Relaxed structures: amorphous SiO2/HfO2 with an oxide layer of 75% Na and 25% Ba

Each slab has the added oxide between SiO2 below and HfO2 above. Learned potentials melted, quenched and relaxed it. DFT then relaxed only its middle, for up to 12 steps.

A slab (Ba2Hf24Na6O101Si24), relaxed in r2SCAN:
157
Lattice="10.5 0 0 0 10.5 0 0 0 29" pbc="T T F"
O 7.506 3.908 5.312
O 5.923 6.235 5.502
O 10.264 2.8 5.59
Si 8.931 3.667 6.098
O 4.933 3.802 6.145
Si 6.281 4.722 6.074
O 3.517 6.931 6.131
O 5.306 8.948 6.144
O 1.143 0.468 6.22
O 2.437 2.69 6.226
O 4.754 1.205 6.438
O 9.44 5.187 6.408
Si 5.055 7.336 6.368
Si 0.943 2.064 6.505
O 1.452 8.335 6.626
Si 3.985 2.627 6.775
O 1.377 5.684 6.951
Si 2.263 7.018 7.134
Si 4.836 10.209 7.103
Si 1.723 9.815 7.205
O 8.547 2.899 7.481
O 3.308 9.922 7.53
O 6.855 5.044 7.563
Si 10.419 5.594 7.63
O 5.298 7.05 7.955
O 0.447 2.175 8.075
O 3.798 2.827 8.379
O 10.167 6.987 8.406
O 5.816 10.239 8.408
Si 6.586 6.3 8.547
O 7.691 7.498 8.612
O 1.031 9.946 8.626
Si 9.658 3 8.66
O 2.628 7.058 8.715
O 10.247 4.505 8.812
Si 9.056 7.512 9.468
Si 5.859 0.303 9.945
Si 4.19 2.734 9.929
O 5.576 1.913 9.965
O 6.462 5.623 9.97
O 9.617 8.89 10.017
O 9.075 2.643 10.109
Si 0.651 9.437 10.117
Si 2.792 7.211 10.289
O 7.259 0.004 10.678
O 2.901 2.111 10.712
O 4.406 4.169 10.682
O 8.854 6.451 10.727
O 1.607 8.223 10.667
O 4.327 7.447 10.752
O 4.687 10.161 10.849
Na 0.306 5.119 10.969
O 2.392 5.805 11.058
Si 7.44 5.734 11.236
O 0.743 0.002 11.29
Si 8.848 3.037 11.732
O 7.707 4.278 11.81
Si 3.53 4.902 11.83
O 6.675 6.8 12.197
Si 5.09 7.258 12.206
Si 7.56 0.212 12.3
Si 2.853 2.18 12.352
O 10.145 3.639 12.376
O 8.136 1.769 12.455
Si 4.55 10.264 12.494
O 2.807 3.783 12.737
O 2.941 9.841 12.741
O 4.19 1.454 12.846
O 4.355 5.903 12.803
Si 1.41 10.405 12.804
O 4.958 8.605 13.017
O 8.519 9.681 12.97
O 6.107 0.204 13.093
O 1.571 1.535 13.064
O 0.626 9.645 13.925
Na 0.981 3.475 14.211
Ba 9.245 7.59 14.257
Na 5.399 2.029 14.69
Na 5.611 8.925 15.169
Ba 9.321 0.467 15.378
Na 2.132 8.745 15.406
O 0.103 2.511 15.847
O 3.957 3.186 15.771
Na 4.259 5.468 15.881
O 7.606 8.467 15.871
O 3.982 7.734 16.132
O 0.271 7.802 16.161
O 2.167 1.57 17.564
O 5.788 1.842 17.633
Hf 3.813 2.844 17.633
O 5.605 9.691 17.649
O 8.852 1.775 17.715
Hf 0.375 2.835 17.692
O 2.069 4.178 17.675
O 5.659 4.383 17.724
O 9.215 9.716 17.734
O 9.123 4.274 17.771
Hf 7.412 8.538 17.81
O 2.139 9.208 17.88
Hf 0.207 8.281 18.018
Hf 4.082 8.298 17.97
Hf 7.341 3.042 18.232
O 5.978 7.229 18.428
O 8.799 7.217 18.458
O 3.606 6.578 18.927
O 0.651 6.597 19.025
Hf 2.148 0.321 19.226
Hf 5.612 0.478 19.291
Hf 9.112 0.483 19.346
O 0.385 1.494 19.311
Hf 2.124 5.274 19.331
Hf 5.442 5.53 19.293
Hf 9.32 5.5 19.293
O 3.878 1.484 19.379
O 7.324 1.727 19.736
O 7.373 4.564 19.73
O 7.388 9.617 19.697
O 0.373 4.182 19.793
O 3.886 4.181 19.755
O 0.327 9.525 19.801
O 3.958 9.503 19.778
O 2.13 0.198 21.439
O 5.631 0.202 21.439
O 9.131 0.197 21.44
O 2.129 5.446 21.423
O 5.627 5.45 21.422
O 9.133 5.446 21.426
O 2.13 2.916 21.624
O 5.632 2.921 21.626
O 9.134 2.917 21.622
O 2.129 8.171 21.63
O 5.632 8.175 21.634
O 9.13 8.171 21.63
Hf 0.383 4.033 21.905
Hf 3.88 4.032 21.904
Hf 7.384 4.033 21.902
Hf 0.38 9.285 21.922
Hf 3.88 9.285 21.921
Hf 7.382 9.287 21.923
Hf 2.131 1.448 23.021
Hf 5.632 1.45 23.021
Hf 9.133 1.451 23.02
Hf 2.129 6.692 23.012
Hf 5.63 6.693 23.012
Hf 9.13 6.694 23.013
O 0.384 0.151 23.398
O 3.882 0.151 23.397
O 7.382 0.153 23.398
O 0.381 2.595 23.439
O 3.88 2.594 23.437
O 7.384 2.595 23.436
O 0.384 5.397 23.382
O 3.879 5.396 23.38
O 7.379 5.398 23.376
O 0.378 7.838 23.443
O 3.879 7.837 23.441
O 7.381 7.839 23.445

A slab (Ba2Hf24Na6O101Si24), relaxed in r2SCAN:
157
Lattice="10.5 0 0 0 10.5 0 0 0 29" pbc="T T F"
O 0.204 5.249 5.433
O 2.096 7.242 5.566
O 9.776 2.42 5.688
O 7.091 1.838 5.834
O 10 7.893 5.789
O 7.37 8.236 5.771
O 4.869 7.239 5.902
O 8.949 10.359 5.897
Si 0.604 6.722 6.054
Si 8.625 1.405 6.32
Si 10.411 3.842 6.27
O 4.255 3.054 6.438
Si 3.409 7.758 6.411
Si 8.78 8.806 6.37
O 3.461 9.398 6.436
Si 6.324 7.329 6.624
Si 5.748 2.313 6.721
O 7.015 5.874 6.813
O 1.421 3.504 6.853
O 5.224 0.851 7.242
O 9.135 4.276 7.183
O 2.651 1.291 7.429
Si 2.862 2.906 7.36
Si 3.783 0.12 7.467
O 6.499 3.457 7.593
Si 7.624 4.631 7.637
O 0.657 6.54 7.671
O 3.221 7.095 7.889
O 8.755 1.414 7.963
O 8.639 8.682 8.019
O 6.136 8.044 8.088
Si 1.826 6.92 8.713
O 3.176 3.6 8.818
O 3.758 9.966 8.928
Si 7.291 8.768 8.978
O 7.843 4.937 9.201
O 7.026 10.352 9.226
Si 8.018 1.147 9.422
O 1.665 8.357 9.557
O 1.951 5.683 9.794
Na 0.029 2.926 9.917
O 7.168 2.412 9.967
Si 2.716 9.553 10.109
Si 2.857 4.353 10.191
O 7.714 7.935 10.247
O 9.163 0.906 10.548
O 1.972 0.446 10.57
Si 7.661 3.96 10.562
O 4.296 4.646 10.749
O 2.045 3.203 11.04
O 9.093 3.88 11.222
O 3.669 8.96 11.269
O 6.543 4.35 11.662
O 6.011 6.682 11.746
Na 0.133 7.987 11.721
Si 1.986 1.653 11.757
Si 7.215 7.702 11.776
Si 5.109 5.334 12.015
Ba 5.602 0.828 12.231
Si 9.499 0.953 12.202
O 0.441 1.715 12.277
O 3.761 6.424 12.348
O 6.923 9.147 12.41
Si 3.46 7.994 12.628
O 9.747 9.912 12.619
O 8.48 7.182 12.658
O 3.116 1.422 12.815
O 1.93 7.992 13.052
O 8.361 1.572 13.158
Na 8.402 4.894 13.172
O 4.718 4.457 13.373
O 4.503 8.685 13.697
Hf 8.555 8.91 13.87
Ba 2.093 5.405 14.156
O 5.89 2.299 14.431
Si 5.285 3.796 14.76
O 9.98 8.269 14.905
Na 1.444 9.056 14.973
O 7.507 10.127 15.03
Na 3.484 1.379 15.13
O 6.581 4.763 15.123
Hf 7.665 1.565 15.231
Si 4.497 8.476 15.363
O 4.023 6.919 15.545
O 8.938 5.877 15.721
O 8.654 3.278 15.784
O 4.047 3.649 15.783
O 3.397 9.614 15.825
Si 7.912 4.737 16.07
O 1.45 6.67 16.127
O 5.819 8.721 16.212
O 8.898 0.872 16.802
Hf 10.094 7.363 16.75
O 6.585 1.6 17.108
O 2.688 1.465 17.326
Hf 3.163 6.331 17.279
O 8.411 8.291 17.286
Hf 7.268 9.762 17.268
O 2.005 4.61 17.525
O 7.514 4.43 17.598
O 0.723 8.94 17.567
Hf 3.091 10.055 17.85
Hf 8.502 2.544 17.912
Hf 3.415 3.219 17.954
O 4.62 5.187 18.083
O 3.123 8.029 18.186
O 4.932 10.294 18.392
O 10.149 3.199 18.632
O 10.454 6.488 18.606
Na 0.81 1.272 19.127
O 4.905 2.892 19.206
Hf 0.86 4.688 19.23
Hf 6.247 4.767 19.238
O 7.542 10.434 19.203
Hf 5.968 1.214 19.299
Hf 1.296 8.033 19.26
O 7.428 2.845 19.62
O 2.223 3.143 19.625
O 2.131 9.921 19.646
O 7.298 6.239 19.734
O 2.232 6.26 19.691
O 0.945 1.145 21.33
O 6.194 1.143 21.331
O 0.945 4.643 21.328
O 6.194 4.644 21.333
O 0.944 8.149 21.329
O 6.194 8.143 21.329
O 3.473 1.148 21.525
O 8.723 1.141 21.53
O 3.473 4.647 21.527
O 8.721 4.64 21.527
O 3.472 8.149 21.522
O 8.722 8.145 21.528
Hf 2.359 2.897 21.813
Hf 7.607 2.89 21.816
Hf 2.358 6.398 21.81
Hf 7.608 6.392 21.815
Hf 2.356 9.898 21.811
Hf 7.608 9.893 21.816
Hf 4.942 1.145 22.916
Hf 10.195 1.142 22.918
Hf 4.944 4.645 22.918
Hf 10.195 4.642 22.914
Hf 4.942 8.146 22.913
Hf 10.195 8.145 22.916
O 0.99 2.896 23.286
O 3.797 2.897 23.342
O 6.239 2.893 23.29
O 9.048 2.893 23.343
O 0.991 6.397 23.283
O 3.798 6.398 23.337
O 6.241 6.397 23.289
O 9.05 6.392 23.338
O 0.986 9.898 23.286
O 3.791 9.897 23.341
O 6.233 9.893 23.284
O 9.043 9.894 23.349

A slab (Ba2Hf24Na6O101Si24), relaxed in r2SCAN:
157
Lattice="10.5 0 0 0 10.5 0 0 0 28" pbc="T T F"
O 7.592 0.254 5.093
O 5.003 0.852 5.084
O 8.409 8.034 5.098
O 10.147 10.115 5.319
O 2.281 0.068 5.37
O 4.732 4.597 5.533
O 7.334 5.437 5.471
O 6.743 2.852 5.639
Si 8.635 9.6 5.621
Si 6.46 1.243 5.754
O 3.147 2.494 5.837
O 2.041 4.934 5.807
Si 3.574 0.929 5.882
O 9.927 5.965 5.904
Si 8.407 6.592 5.929
Si 6.264 4.363 6.089
Si 3.355 4.049 6.222
Si 0.918 10.482 6.268
Si 0.693 5.272 6.675
O 0.814 1.424 6.99
O 8.428 9.501 7.23
O 6.341 0.931 7.346
O 0.218 3.897 7.339
O 3.861 0.274 7.357
O 7.872 6.981 7.421
O 5.873 8.886 7.537
O 0.94 9.397 7.472
O 6.105 4.55 7.72
O 3.555 4.084 7.847
O 1.153 6.205 7.902
Si 7.405 8.448 7.926
Si 5.293 10.36 7.998
Si 0.314 2.493 8.08
O 9.287 2.164 8.474
Si 4.897 4.13 8.761
Na 8.235 4.299 8.988
Si 0.68 9.457 9.091
O 9.844 10.322 9.271
O 1.266 2.574 9.355
O 5.531 2.794 9.394
Si 0.877 6.424 9.489
O 7.439 8.463 9.54
O 5.271 0.192 9.55
O 0.389 7.955 9.633
Si 9.197 1.187 9.839
O 4.646 5.159 9.958
O 1.922 10.035 9.963
O 7.608 1.215 10.136
Si 6.027 1.49 10.19
O 10.179 5.555 10.188
O 2.236 6.194 10.3
O 10.109 1.704 11.039
Si 1.262 2.635 11.019
O 2.714 3.633 11.023
Si 3.297 5.14 10.983
O 8.241 4.17 11.239
Si 7.53 8.748 11.162
Si 9.679 4.713 11.584
O 8.915 9.334 11.609
Si 2.2 10.292 11.577
O 5.497 1.608 11.717
Na 6.235 5.217 11.742
O 6.319 9.673 11.735
O 1.945 1.386 11.86
O 0.463 3.767 11.939
O 7.154 7.315 11.917
O 3.78 10.014 11.916
Na 10.387 7.75 12.11
Si 5.198 0.123 12.383
O 3.818 5.7 12.358
O 1.387 9.32 12.528
O 9.721 5.695 12.914
Na 3.546 7.835 13.026
Ba 9.864 0.206 13.532
Si 6.987 7.376 13.57
Na 2.592 4.326 13.698
O 5.356 0.326 13.955
O 7.369 5.845 14.014
O 5.572 7.916 14.123
O 7.996 8.46 14.219
Si 8.969 5.529 14.398
Ba 6.321 2.815 14.656
O 8.948 4.051 15.036
O 4.208 3.972 15.109
O 7.933 0.493 15.239
Hf 6.492 9.589 15.179
O 9.674 6.592 15.367
O 5.069 9.586 16.628
O 2.512 5.498 16.818
Na 3.605 7.557 16.795
O 10.015 9.303 16.796
O 4.917 2 16.876
O 2.35 2.114 16.895
O 10.047 2.12 16.872
Hf 3.622 3.779 16.919
O 7.498 9.036 16.928
O 2.323 9.465 16.865
O 7.529 2.334 16.991
O 7.813 5.692 17.007
Hf 8.95 7.529 17.031
Hf 8.882 0.482 17.216
Hf 8.867 3.842 17.151
Hf 3.635 0.441 17.356
O 5.246 4.178 18.144
O 0.004 4.19 18.239
O 0.012 7.212 18.173
O 5.282 7.333 18.264
Hf 1.059 9.173 18.341
Hf 1.004 2.207 18.413
Hf 6.202 2.2 18.478
Hf 1.439 5.73 18.461
Hf 6.469 5.769 18.531
Hf 6.168 9.122 18.49
O 10.41 0.435 18.663
O 5.075 0.382 18.837
O 7.621 0.461 18.83
O 2.459 3.874 18.929
O 2.387 7.506 18.946
O 7.778 7.499 18.928
O 2.393 0.491 18.955
O 7.706 3.92 18.954
O 1.276 2.203 20.57
O 6.525 2.206 20.581
O 1.273 5.707 20.574
O 6.521 5.709 20.587
O 1.272 9.198 20.57
O 6.519 9.202 20.583
O 3.805 2.202 20.771
O 9.052 2.204 20.775
O 3.803 5.702 20.768
O 9.049 5.704 20.775
O 3.801 9.2 20.776
O 9.048 9.2 20.779
Hf 2.691 0.451 21.053
Hf 7.94 0.452 21.065
Hf 2.689 3.952 21.053
Hf 7.937 3.953 21.068
Hf 2.686 7.45 21.056
Hf 7.933 7.452 21.069
Hf 0.029 2.2 22.158
Hf 5.274 2.201 22.165
Hf 0.024 5.701 22.161
Hf 5.269 5.701 22.168
Hf 0.028 9.198 22.16
Hf 5.273 9.2 22.168
O 1.323 0.448 22.524
O 6.569 0.454 22.536
O 1.323 3.947 22.527
O 6.569 3.949 22.542
O 1.323 7.454 22.534
O 6.569 7.456 22.548
O 4.127 0.453 22.587
O 9.383 0.452 22.587
O 4.126 3.954 22.584
O 9.382 3.954 22.589
O 4.126 7.448 22.587
O 9.38 7.449 22.592

A slab (Ba2Hf24Na6O101Si24), relaxed in r2SCAN:
157
Lattice="10.5 0 0 0 10.5 0 0 0 29" pbc="T T F"
O 1.678 7.81 5.38
O 2.26 10.498 5.613
O 1.025 2.388 5.823
O 9.948 6.637 5.846
O 1.518 5.007 5.878
O 4.038 8.484 6.032
Si 2.509 8.99 6.138
O 7.526 5.428 6.151
Si 1.042 6.544 6.162
Si 2.102 1.363 6.488
O 3.497 2.172 6.478
O 5.216 6.1 6.513
O 5.687 0.768 6.638
O 5.747 3.474 6.553
Si 0.705 3.779 6.598
O 9.637 4.157 6.571
Si 9.001 5.64 6.7
Si 6.244 4.941 6.999
Si 4.938 7.596 7.041
Si 4.978 2.168 7.093
O 6.199 8.6 7.313
O 2.074 9.091 7.691
O 1.365 6.654 7.761
Si 6.011 10.142 7.779
O 1.629 1.094 8.037
O 0.963 3.523 8.2
O 8.922 6.267 8.192
O 7.383 0.137 8.447
O 4.189 7.248 8.409
O 9.574 1.588 8.496
O 6.573 4.87 8.606
O 4.911 2.234 8.736
Si 1.471 7.997 8.686
Si 0.591 2.062 8.84
O 4.709 10.22 8.805
O 10.448 8.305 9.113
Si 8.236 1.189 9.315
O 7.424 2.552 9.506
Na 3.155 3.85 9.556
Si 4.595 0.987 9.782
Si 9.414 6.309 9.751
Si 7.279 4.104 9.906
O 0.495 5.891 10.008
Si 3.904 7.314 9.997
O 2.506 8.203 9.999
O 8.688 4.79 10.173
O 0.585 2.195 10.446
O 3.231 5.919 10.506
O 3.279 1.337 10.646
O 8.456 0.432 10.746
O 5.341 7.584 10.742
O 5.752 0.659 10.824
O 8.797 7.205 10.918
Si 1.655 5.838 11.147
O 6.501 4.016 11.409
O 1.789 4.25 11.44
Ba 10.486 8.923 11.532
Si 7.085 0.339 11.652
Si 0.713 3.1 11.859
Si 5.904 8.075 12.226
O 7.043 9.316 12.194
Si 3.222 1.649 12.303
Na 8.429 5.476 12.346
O 1.337 6.828 12.322
O 7.154 1.674 12.549
O 4.5 2.674 12.451
Si 6.1 2.938 12.619
O 1.752 2.172 12.711
O 9.969 3.587 12.689
O 4.59 8.66 12.851
O 3.315 0.391 13.231
O 6.554 6.9 13.219
O 6.328 3.36 14.195
Na 2.142 6.577 14.314
Hf 4.318 9.769 14.488
O 5.836 0.72 14.627
Si 6.284 6.974 14.892
O 3.072 8.364 15.094
O 5.958 8.54 15.21
Si 6.219 2.104 15.343
Ba 9.525 4.178 15.395
O 4.926 6.27 15.438
Na 7.504 9.98 15.69
O 7.595 6.527 15.764
O 0.699 5.937 15.86
O 7.68 1.982 16.078
O 5.096 2.392 16.466
Na 4.249 4.447 16.486
Hf 4.181 7.835 16.68
O 4.104 9.934 16.69
O 2.311 4.504 17.733
O 6.223 4.972 17.73
Hf 1.067 6.178 17.734
O 9.604 0.054 17.779
O 6.434 0.208 17.784
O 2.501 1.624 17.786
O 9.766 2.687 17.778
O 9.373 5.421 17.823
O 2.808 7.193 17.826
Hf 4.408 1.001 17.873
Hf 7.545 6.409 17.92
Hf 8.068 1.397 18.043
O 5.778 7.813 18.058
Hf 0.717 1.357 18.422
O 0.332 7.907 18.584
O 8.013 8.067 19.072
O 4.526 2.665 19.184
O 7.697 2.832 19.324
Hf 6.29 9.327 19.313
Hf 2.727 3.732 19.428
Hf 5.988 4.058 19.448
Hf 9.594 4.101 19.373
Na 2.46 8.705 19.433
Hf 9.672 9.187 19.368
O 4.514 10.331 19.613
O 7.921 0.076 19.833
O 0.857 2.761 19.761
O 0.77 5.289 19.78
O 7.783 5.348 19.843
O 0.781 10.474 19.838
O 4.28 5.123 19.905
O 2.596 4.085 21.505
O 6.098 4.085 21.507
O 9.598 4.087 21.509
O 2.598 9.335 21.494
O 6.095 9.337 21.495
O 9.598 9.34 21.493
O 2.597 1.361 21.689
O 6.097 1.362 21.692
O 9.597 1.366 21.69
O 2.598 6.609 21.7
O 6.098 6.61 21.698
O 9.598 6.612 21.689
Hf 0.846 0.247 21.976
Hf 4.346 0.245 21.975
Hf 7.847 0.248 21.975
Hf 0.847 5.495 21.989
Hf 4.347 5.495 21.99
Hf 7.848 5.494 21.99
Hf 2.597 2.827 23.085
Hf 6.097 2.827 23.087
Hf 9.598 2.828 23.088
Hf 2.598 8.084 23.081
Hf 6.098 8.084 23.081
Hf 9.598 8.082 23.076
O 0.846 9.373 23.447
O 4.345 9.374 23.448
O 7.844 9.373 23.444
O 0.847 1.678 23.507
O 4.346 1.679 23.505
O 7.847 1.678 23.509
O 0.848 4.121 23.461
O 4.346 4.12 23.459
O 7.846 4.12 23.463
O 0.843 6.933 23.511
O 4.348 6.934 23.514
O 7.851 6.934 23.511

A slab (Ba2Hf24Na6O101Si24), relaxed in r2SCAN:
157
Lattice="10.5 0 0 0 10.5 0 0 0 29" pbc="T T F"
O 0.426 2.668 5.404
O 3.056 2.138 5.527
O 5.72 2.302 5.47
O 8.345 2.953 5.557
O 6.562 4.777 6.035
Si 6.883 3.196 6.165
Si 4.426 1.811 6.318
Si 9.728 3.36 6.265
Si 1.737 2.535 6.36
O 10.031 4.957 6.39
O 4.343 6.039 6.359
O 3.531 8.483 6.438
O 1.696 6.511 6.538
O 4.562 0.267 6.694
Si 3.181 6.99 6.94
O 1.871 3.975 7.129
Si 5.746 5.693 7.084
Si 0.891 5.282 7.23
O 1.403 1.349 7.436
O 6.633 6.939 7.572
Si 4.098 9.515 7.561
O 4.299 2.592 7.741
O 6.863 2.815 7.759
O 9.836 2.84 7.819
O 9.449 0.381 8.294
Si 0.095 1.511 8.392
O 5.412 4.876 8.445
O 5.341 8.984 8.45
Si 5.512 3.273 8.56
O 3.284 7.019 8.574
O 7.892 8.933 8.622
O 2.936 9.624 8.712
O 0.522 5.616 8.769
Si 6.588 8.017 8.776
O 0.824 8.095 9.233
Si 2.456 8.216 9.371
Si 8.478 10.206 9.443
Si 10.478 6.764 9.73
O 0.618 1.806 9.87
O 8.891 6.719 9.903
O 7.142 0.521 9.958
O 5.71 2.862 10.082
O 6.537 7.47 10.318
O 9.468 9.804 10.706
O 2.807 7.934 10.934
Si 6.626 1.748 10.956
Na 5.226 5.071 11.116
O 0.531 6.437 11.203
Si 7.82 6.806 11.175
O 2.894 1.599 11.286
Si 1.315 1.938 11.303
O 7.911 2.298 11.632
O 1.179 3.503 11.81
O 7.284 5.472 11.826
Si 1.672 7.323 11.932
O 5.399 1.417 12.035
Si 10.26 9.906 12.137
O 0.551 0.829 12.233
O 8.61 7.611 12.37
Si 3.935 2.075 12.474
O 3.704 3.779 12.477
O 0.858 8.655 12.483
O 2.302 6.053 12.776
Si 2.177 4.339 12.885
Ba 8.88 3.876 13.091
O 9.22 9.88 13.373
Si 8.483 8.454 13.821
O 3.588 1.596 13.927
O 6.954 8.484 14.172
O 1.555 4.054 14.3
Na 6.663 6.06 14.31
O 6.766 3.769 14.542
Na 0.516 6.174 14.48
Ba 5.244 10.247 14.513
O 3.355 8.551 14.795
O 9.425 7.946 15.062
Na 1.016 9.072 15.449
Na 3.751 3.436 15.457
O 9.064 5.379 15.455
O 4.915 6.376 15.632
Si 3.551 7.266 15.689
O 2.203 6.384 15.814
Na 10.473 3.66 15.875
Si 6.959 3.139 15.971
O 5.823 1.972 16.241
O 8.368 2.326 16.271
Hf 9.151 6.727 16.799
O 6.735 4.308 17.21
O 7.21 7.236 17.319
O 0.422 7.72 17.312
O 3.71 7.624 17.37
O 0.233 10.352 17.496
O 0.292 2.344 17.604
O 3.515 2.301 17.596
O 0.162 5.173 17.636
O 3.634 10.31 17.599
O 7.161 10.436 17.64
O 3.648 5.047 17.7
Hf 5.44 6.259 17.665
Hf 9.029 1.048 17.753
Hf 5.263 1.043 17.932
Hf 1.876 6.301 17.864
Hf 1.901 1.158 18.106
O 8.98 7.823 18.985
Hf 0.184 8.897 19.027
Hf 7.253 8.852 19.01
O 8.724 2.492 19.077
Hf 3.659 3.679 19.13
Hf 0.101 3.785 19.112
O 5.467 7.773 19.118
Hf 3.713 8.9 19.093
O 5.536 2.536 19.203
Hf 7.212 3.843 19.187
O 1.98 7.768 19.31
O 1.899 2.54 19.527
O 5.517 5.1 19.515
O 8.99 10.304 19.506
O 1.883 5.016 19.562
O 8.867 4.972 19.592
O 1.924 10.287 19.578
O 5.38 10.256 19.577
O 0.173 3.876 21.23
O 3.675 3.876 21.227
O 7.182 3.874 21.23
O 0.172 9.127 21.219
O 3.674 9.128 21.22
O 7.178 9.123 21.222
O 0.172 1.154 21.414
O 3.676 1.154 21.416
O 7.176 1.151 21.411
O 0.171 6.401 21.422
O 3.672 6.401 21.423
O 7.175 6.4 21.422
Hf 1.922 0.04 21.7
Hf 5.425 0.037 21.703
Hf 8.924 0.034 21.7
Hf 1.92 5.287 21.713
Hf 5.423 5.288 21.714
Hf 8.923 5.283 21.717
Hf 0.172 2.619 22.809
Hf 3.675 2.623 22.809
Hf 7.176 2.616 22.809
Hf 0.171 7.875 22.806
Hf 3.671 7.876 22.806
Hf 7.174 7.873 22.808
O 1.923 1.473 23.229
O 5.428 1.472 23.232
O 8.922 1.467 23.23
O 1.925 3.914 23.184
O 5.423 3.914 23.183
O 8.924 3.911 23.192
O 1.92 6.726 23.236
O 5.423 6.728 23.236
O 8.921 6.724 23.239
O 1.92 9.167 23.172
O 5.419 9.169 23.178
O 8.923 9.166 23.178

A slab (Ba2Hf24Na6O101Si24), relaxed in r2SCAN:
157
Lattice="10.5 0 0 0 10.5 0 0 0 29" pbc="T T F"
O 8.34 2.939 5.338
O 9.342 5.638 5.577
O 2.795 9.296 5.768
O 4.373 0.968 5.926
O 0.444 3.66 5.936
O 0.24 7.899 5.901
Si 9.357 4.074 6.024
O 2.63 5.498 6.042
O 7.881 7.636 6.298
O 5.598 9.187 6.348
Si 9.432 7.019 6.445
O 2.979 3.093 6.542
O 5.832 3.13 6.466
Si 4.148 9.952 6.473
O 5.072 6.774 6.635
Si 1.552 8.604 6.641
Si 7.42 2.819 6.746
Si 1.805 4.212 6.668
Si 4.413 2.364 6.774
Si 6.339 7.835 6.912
Si 3.541 6.37 7.09
O 8.438 3.956 7.422
O 2.469 7.542 7.505
O 0.802 9.751 7.504
O 7.462 1.465 7.679
O 9.897 6.681 7.985
O 1.189 4.68 8.124
O 3.784 10.035 8.066
O 4.423 2.023 8.362
O 3.766 5.393 8.365
O 6.7 7.83 8.49
Si 0.62 0.262 8.743
O 9.77 1.144 8.73
O 1.883 1.278 8.744
Si 3.447 0.871 8.927
Si 0.252 5.694 8.985
Si 8.202 1.289 9.134
Si 4.096 5.626 9.938
O 1.073 6.692 9.924
O 7.714 2.558 9.997
O 9.916 4.783 10.037
O 5.696 5.809 10.039
Si 6.67 7.113 9.954
Na 1.246 3.12 10.107
O 0.724 9.887 10.066
O 8.022 0.035 10.196
O 8.115 6.564 10.349
O 3.745 0.67 10.494
O 3.501 7.066 10.482
O 3.324 4.439 10.707
O 6.177 8.303 10.907
Si 9 5.527 11.233
Si 2.039 6.955 11.181
Si 7.596 2.822 11.611
Si 0.852 9.72 11.65
Si 8.373 0.043 11.804
O 8.107 4.308 11.874
O 1.464 8.266 11.937
Si 3.592 0.326 12.09
O 6.151 2.574 12.237
O 1.583 3.23 12.236
O 9.823 9.878 12.207
O 1.959 0.182 12.326
O 8.55 1.62 12.261
Si 2.698 4.342 12.346
O 2.202 5.92 12.407
O 9.72 6.249 12.419
O 4.49 9.524 12.434
Si 5.936 8.721 12.459
O 7.171 9.896 12.685
O 4.192 4.099 13.023
O 4.033 1.474 13.111
Si 5.013 2.747 13.413
O 6.119 7.533 13.47
Na 0.526 7.436 13.843
Na 7.999 6.17 13.955
Na 4.443 5.991 14.12
Ba 0.063 2.595 14.368
O 2.175 4.424 14.543
O 5.526 2.779 14.92
O 8.18 3.722 14.881
Ba 7.133 0.279 15.461
O 2.984 6.981 15.514
O 9.77 0.042 15.88
O 10.402 6.597 15.944
Hf 1.647 5.49 16.02
O 5.662 5.626 16.093
Na 3.766 3.324 16.296
Hf 6.949 4.08 16.316
O 5.162 9.139 16.293
O 0.541 3.677 16.579
Hf 4.479 7.216 16.812
O 3.359 1.397 17.53
O 8.328 5.028 17.461
O 3.09 5.263 17.516
O 8.291 8.662 17.491
O 6.49 2.702 17.7
Hf 9.462 6.845 17.743
O 9.023 1.677 17.832
O 3.161 8.605 17.774
Hf 4.36 10.24 17.809
Hf 9.802 10.187 17.764
Hf 9.841 3.617 18.148
O 0.271 8.323 18.303
O 0.321 5.556 18.547
O 5.721 7.426 18.558
O 6.143 10.48 18.692
O 0.988 0.191 18.785
Hf 7.482 1.649 19.165
Hf 2.285 1.703 19.248
Hf 7.173 8.583 19.224
O 0.908 3.172 19.285
Hf 2.161 5.018 19.284
Na 6.694 5.279 19.339
Hf 1.935 8.735 19.291
O 8.461 7.048 19.632
O 8.537 10.356 19.645
O 3.393 3.404 19.748
O 3.364 10.351 19.726
O 8.451 3.333 19.75
O 2.794 6.892 19.78
O 2.037 1.638 21.385
O 7.289 1.638 21.375
O 2.039 5.137 21.387
O 7.29 5.137 21.375
O 2.037 8.64 21.386
O 7.288 8.639 21.376
O 4.563 1.633 21.581
O 9.816 1.635 21.576
O 4.564 5.133 21.579
O 9.817 5.135 21.574
O 4.563 8.633 21.581
O 9.815 8.633 21.577
Hf 3.45 3.383 21.872
Hf 8.702 3.384 21.86
Hf 3.452 6.883 21.871
Hf 8.703 6.883 21.86
Hf 3.45 10.384 21.873
Hf 8.702 10.384 21.861
Hf 0.785 1.633 22.968
Hf 6.039 1.633 22.962
Hf 0.785 5.133 22.968
Hf 6.039 5.132 22.962
Hf 0.785 8.633 22.968
Hf 6.039 8.632 22.963
O 2.08 3.384 23.344
O 7.332 3.385 23.331
O 2.08 6.886 23.342
O 7.332 6.885 23.33
O 2.08 10.387 23.345
O 7.332 10.386 23.333
O 4.892 3.383 23.393
O 10.138 3.385 23.39
O 4.892 6.882 23.393
O 10.138 6.882 23.39
O 4.893 10.383 23.394
O 10.139 10.384 23.389
